Relaxed crystal structures

NbS3 (P-1), relaxed in vdW-DF3-opt2:
{"group": "P-1", "cell": {"a": 4.965, "b": 6.744, "c": 9.118, "alpha": 89.97, "beta": 97.03, "gamma": 89.97}, "sites": [["Nb", "2i", 0.2827, 0.1484, 0.6474], ["Nb", "2i", 0.286, 0.5983, 0.6569], ["S", "2i", 0.7598, 0.1339, 0.5443], ["S", "2i", 0.7651, 0.6144, 0.5638], ["S", "2i", 0.4729, 0.1223, 0.1851], ["S", "2i", 0.4604, 0.6331, 0.1618], ["S", "2i", 0.8819, 0.1231, 0.1828], ["S", "2i", 0.8685, 0.6322, 0.1528]]}

Sb2Te (P-3m1), relaxed in r2SCAN+D4:
{"group": "P-3m1", "cell": {"a": 4.309, "c": 17.925}, "sites": [["Sb", "2c", 0, 0, 0.3494], ["Sb", "2d", "1/3", "2/3", 0.1093], ["Sb", "2d", "1/3", "2/3", 0.4341], ["Te", "1a", 0, 0, 0], ["Te", "2d", "1/3", "2/3", 0.7964]]}

Sb2Te (P-3m1), relaxed in vdW-DF3-opt2:
{"group": "P-3m1", "cell": {"a": 4.339, "c": 17.586}, "sites": [["Sb", "2c", 0, 0, 0.3468], ["Sb", "2d", "1/3", "2/3", 0.1115], ["Sb", "2d", "1/3", "2/3", 0.4344], ["Te", "1a", 0, 0, 0], ["Te", "2d", "1/3", "2/3", 0.7914]]}
